Computed properties of LuCuIn3 (I4mm)

LuCuIn3 was built from LaCuIn3 (I4mm; itself a constructed crystal) by replacing La by Lu.

Method
We optimised the atoms and lattice with plane-wave r2SCAN in our DFT code, keeping the symmetry. For comparison we relaxed it with PBEsol (our DFT code).

Computing times, on virtual CPUs of a shared Intel Xeon server
Method | k-points | One run
r2SCAN (our DFT code) | 9×9×9 | 2.4 min on 1 CPU
PBEsol (our DFT code) | 9×9×9 | 89 s on 1 CPU
MS-PBEl (VASP) | 9×9×9 | not given
r2SCAN+SOC (our DFT code) | 9×9×9 | 3 min on 2 CPUs
HSE06 (our DFT code) | 7×7×7 | 2.8 min on 4 CPUs
HSEsol (our DFT code) | 7×7×7 | 3 min on 4 CPUs
One run is the wall time to compute the 5-atom cell from scratch, at fixed geometry with those k-points, plus any analysis of its bands, orbitals and charges, which differs between methods.

A machine-learned potential finds that this structure, once disturbed, distorts and gains at least 23 meV per atom. The plasma energy is the unscreened one, from the bands' slopes on the Fermi surface, which was sampled on a fine grid of its own, and not on the k-mesh. It is not the plasmon's energy, which is shifted by transitions between bands. Among metals that have been measured, Drude fits to optical data mostly come within 10% of such values for simple and noble metals. They are up to about 40% lower for transition metals and their compounds, and lower still for strongly correlated ones. The mean over directions is a root mean square, and can be far from the value in any one direction: here the values in the basal plane and along c differ by a factor of up to 1.7. The product ρλ of resistivity and mean free path follows from the Fermi surface alone, which was sampled on a fine grid of its own, and not on the k-mesh. It assumes one mean free path λ for all electrons, and gives neither ρ nor λ by itself. The smaller it is, the less resistivity a thin film's or wire's surfaces add. As a guide to real films it is rough: among metals that have been measured, fits to resistivity against thickness match it for some, and are larger for most, at times tenfold. The mean over directions is a harmonic one, and can be far from the value in any one direction: here the values in the basal plane and along c differ by a factor of up to 2.4.

Structure
The crystal is tetragonal, I4mm (No. 107), with a = 4.302 Å, c = 11.999 Å. Its sites are Cu 2a (0, 0, 0.6139); In 2a (0, 0, 0.4094), 4b (0, 1/2, 0.2398); Lu 2a (0, 0, 0.0212).

Properties
Property | Method and value
Formation energy (eV/atom) | r2SCAN gives −0.223, PBEsol gives −0.164
Volume per atom (Å³) | r2SCAN gives 22.21, PBEsol gives 21.75
Drude plasma energy (mean over directions), in eV | r2SCAN gives 4.28, PBEsol gives 4.29
Resistivity times mean free path, ρλ (mean over directions), in 10⁻¹⁶ Ω m² | r2SCAN gives 25.6, PBEsol gives 23.4

It has no band gap in r2SCAN. It has none in HSE06 or HSEsol either.

Stability
At 0 K, PBEsol finds no imaginary vibration at the zone centre, though the machine-learned potential PET-MAD-S 1.6 finds it unstable, with imaginary vibration in a supercell of 40 atoms (down to 32i cm⁻¹).